Relaxed structures: ScAg3As2O8

Biaxial strain was applied to ScAg3As2O8 in the (100) plane. Positive strain is tensile. Indices refer to the conventional cell of the ordered crystal (C2/m). The atoms and the rest of the lattice relaxed, so that the only stress is the imposed one.

ScAg3As2O8 (C2/m), relaxed in PBEsol (VASP):
{"group": "C2/m", "cell": {"a": 9.11, "b": 5.763, "c": 7.064, "beta": 94.86}, "sites": [["Ag", "2a", 0, 0, 0], ["Ag", "4i", 0.1702, 0.5, 0.2039], ["As", "4i", 0.1603, 0.5, 0.7134], ["O", "4i", 0.2272, 0, 0.4687], ["O", "4i", 0.2369, 0, 0.0737], ["O", "8j", 0.0426, 0.2642, 0.7034], ["Sc", "2c", 0, 0, 0.5]]}

ScAg3As2O8 (C2/m), relaxed in r2SCAN (VASP):
{"group": "C2/m", "cell": {"a": 9.09, "b": 5.751, "c": 7.201, "beta": 94.26}, "sites": [["Ag", "2a", 0, 0, 0], ["Ag", "4i", 0.1738, 0.5, 0.1997], ["As", "4i", 0.159, 0.5, 0.7099], ["O", "4i", 0.2286, 0, 0.4674], ["O", "4i", 0.2397, 0, 0.0842], ["O", "8j", 0.0434, 0.2645, 0.7011], ["Sc", "2c", 0, 0, 0.5]]}

ScAg3As2O8 (C2/m), +0.8% biaxial strain in the (100) plane, relaxed in HSE06 (VASP):
{"group": "C2/m", "cell": {"a": 9.041, "b": 5.83, "c": 7.311, "beta": 94.33}, "sites": [["Ag", "2a", 0, 0, 0], ["Ag", "4i", 0.1746, 0.5, 0.1987], ["As", "4i", 0.1585, 0.5, 0.7084], ["O", "4i", 0.227, 0, 0.4634], ["O", "4i", 0.2423, 0, 0.0875], ["O", "8j", 0.0447, 0.2661, 0.6972], ["Sc", "2c", 0, 0, 0.5]]}

ScAg3As2O8 (C2/m), +0.8% biaxial strain in the (100) plane, relaxed in PBEsol (VASP):
{"group": "C2/m", "cell": {"a": 9.038, "b": 5.809, "c": 7.121, "beta": 94.98}, "sites": [["Ag", "2a", 0, 0, 0], ["Ag", "4i", 0.1721, 0.5, 0.2021], ["As", "4i", 0.159, 0.5, 0.7118], ["O", "4i", 0.2282, 0, 0.4693], ["O", "4i", 0.2376, 0, 0.0762], ["O", "8j", 0.0415, 0.2646, 0.7019], ["Sc", "2c", 0, 0, 0.5]]}

ScAg3As2O8 (C2/m), +0.8% biaxial strain in the (100) plane, relaxed in r2SCAN (VASP):
{"group": "C2/m", "cell": {"a": 9.018, "b": 5.797, "c": 7.259, "beta": 94.35}, "sites": [["Ag", "2a", 0, 0, 0], ["Ag", "4i", 0.1756, 0.5, 0.1975], ["As", "4i", 0.1577, 0.5, 0.7083], ["O", "4i", 0.2296, 0, 0.4682], ["O", "4i", 0.2403, 0, 0.0867], ["O", "8j", 0.0422, 0.265, 0.6997], ["Sc", "2c", 0, 0, 0.5]]}

ScAg3As2O8 (C2/m), +1.6% biaxial strain in the (100) plane, relaxed in HSE06 (VASP):
{"group": "C2/m", "cell": {"a": 8.981, "b": 5.876, "c": 7.369, "beta": 94.54}, "sites": [["Ag", "2a", 0, 0, 0], ["Ag", "4i", 0.1752, 0.5, 0.1963], ["As", "4i", 0.1579, 0.5, 0.7071], ["O", "4i", 0.2274, 0, 0.4633], ["O", "4i", 0.2426, 0, 0.0892], ["O", "8j", 0.0443, 0.2667, 0.6959], ["Sc", "2c", 0, 0, 0.5]]}

ScAg3As2O8 (C2/m), +1.6% biaxial strain in the (100) plane, relaxed in PBEsol (VASP):
{"group": "C2/m", "cell": {"a": 8.964, "b": 5.855, "c": 7.177, "beta": 95.03}, "sites": [["Ag", "2a", 0, 0, 0], ["Ag", "4i", 0.1741, 0.5, 0.2001], ["As", "4i", 0.1576, 0.5, 0.71], ["O", "4i", 0.2293, 0, 0.4702], ["O", "4i", 0.2384, 0, 0.079], ["O", "8j", 0.0403, 0.265, 0.7005], ["Sc", "2c", 0, 0, 0.5]]}

ScAg3As2O8 (C2/m), +1.6% biaxial strain in the (100) plane, relaxed in r2SCAN (VASP):
{"group": "C2/m", "cell": {"a": 8.947, "b": 5.843, "c": 7.317, "beta": 94.43}, "sites": [["Ag", "2a", 0, 0, 0], ["Ag", "4i", 0.1774, 0.5, 0.1958], ["As", "4i", 0.1566, 0.5, 0.7068], ["O", "4i", 0.2305, 0, 0.4686], ["O", "4i", 0.241, 0, 0.089], ["O", "8j", 0.0412, 0.2655, 0.6984], ["Sc", "2c", 0, 0, 0.5]]}

ScAg3As2O8 (C2/m), +2.4% biaxial strain in the (100) plane, relaxed in HSE06 (VASP):
{"group": "C2/m", "cell": {"a": 8.923, "b": 5.923, "c": 7.427, "beta": 94.76}, "sites": [["Ag", "2a", 0, 0, 0], ["Ag", "4i", 0.1756, 0.5, 0.1942], ["As", "4i", 0.1573, 0.5, 0.7061], ["O", "4i", 0.2276, 0, 0.4629], ["O", "4i", 0.2429, 0, 0.0908], ["O", "8j", 0.0439, 0.2674, 0.6947], ["Sc", "2c", 0, 0, 0.5]]}

ScAg3As2O8 (C2/m), +2.4% biaxial strain in the (100) plane, relaxed in PBEsol (VASP):
{"group": "C2/m", "cell": {"a": 8.894, "b": 5.901, "c": 7.234, "beta": 95.12}, "sites": [["Ag", "2a", 0, 0, 0], ["Ag", "4i", 0.1761, 0.5, 0.1986], ["As", "4i", 0.1564, 0.5, 0.7086], ["O", "4i", 0.2301, 0, 0.4705], ["O", "4i", 0.2392, 0, 0.0813], ["O", "8j", 0.0393, 0.2655, 0.6992], ["Sc", "2c", 0, 0, 0.5]]}

ScAg3As2O8 (C2/m), +2.4% biaxial strain in the (100) plane, relaxed in r2SCAN (VASP):
{"group": "C2/m", "cell": {"a": 8.879, "b": 5.889, "c": 7.374, "beta": 94.56}, "sites": [["Ag", "2a", 0, 0, 0], ["Ag", "4i", 0.1789, 0.5, 0.194], ["As", "4i", 0.1556, 0.5, 0.7056], ["O", "4i", 0.2312, 0, 0.4688], ["O", "4i", 0.2416, 0, 0.091], ["O", "8j", 0.0403, 0.266, 0.6971], ["Sc", "2c", 0, 0, 0.5]]}

ScAg3As2O8 (C2/m), +2.4% biaxial strain in the (100) plane, other dimensions held, relaxed in HSE06 (VASP):
{"group": "C2/m", "cell": {"a": 9.104, "b": 5.923, "c": 7.428, "beta": 94.24}, "sites": [["Ag", "2a", 0, 0, 0], ["Ag", "4i", 0.1733, 0.5, 0.197], ["As", "4i", 0.1595, 0.5, 0.7082], ["O", "4i", 0.2241, 0, 0.4587], ["O", "4i", 0.2433, 0, 0.089], ["O", "8j", 0.0472, 0.2679, 0.6948], ["Sc", "2c", 0, 0, 0.5]]}

ScAg3As2O8 (C2/m), +2.4% biaxial strain in the (100) plane, other dimensions held, relaxed in PBEsol (VASP):
{"group": "C2/m", "cell": {"a": 9.111, "b": 5.901, "c": 7.234, "beta": 94.98}, "sites": [["Ag", "2a", 0, 0, 0], ["Ag", "4i", 0.1709, 0.5, 0.2009], ["As", "4i", 0.16, 0.5, 0.7114], ["O", "4i", 0.2259, 0, 0.4652], ["O", "4i", 0.2384, 0, 0.0778], ["O", "8j", 0.0441, 0.2663, 0.6993], ["Sc", "2c", 0, 0, 0.5]]}

ScAg3As2O8 (C2/m), +2.4% biaxial strain in the (100) plane, other dimensions held, relaxed in r2SCAN (VASP):
{"group": "C2/m", "cell": {"a": 9.092, "b": 5.889, "c": 7.374, "beta": 94.38}, "sites": [["Ag", "2a", 0, 0, 0], ["Ag", "4i", 0.1745, 0.5, 0.1977], ["As", "4i", 0.159, 0.5, 0.7089], ["O", "4i", 0.2266, 0, 0.4625], ["O", "4i", 0.2415, 0, 0.0869], ["O", "8j", 0.0451, 0.2666, 0.6973], ["Sc", "2c", 0, 0, 0.5]]}
